Relaxed point defects in IrSbTe (P213)

Each is one defect in a periodic cell, named by the atoms that it adds and removes. Nearby atoms may have rearranged, and its site needn't be the most stable one. Unless it was free, the lattice is the bulk crystal's, which may come from another functional.

One interstitial H atom (HIr4Sb4Te4), relaxed in r2SCAN+rVV10 with the lattice free:
13
Lattice="6.4601 0.0244 -0.0244 0.0245 6.4601 0.0245 6.4601 6.509 6.4601" pbc="T T T"
Ir 3.196 3.134 0.089
Ir 6.481 6.403 0.074
Sb 5.579 2.275 0.847
Te 4.05 5.565 0.928
H 5.446 4.169 2.324
Sb 7.34 5.646 2.457
Te 8.877 8.858 2.511
Ir 9.672 6.443 3.334
Ir 6.394 9.705 3.272
Te 5.633 7.223 4.119
Sb 10.453 10.52 4.218
Sb 8.838 7.261 5.716
Te 7.241 10.466 5.755
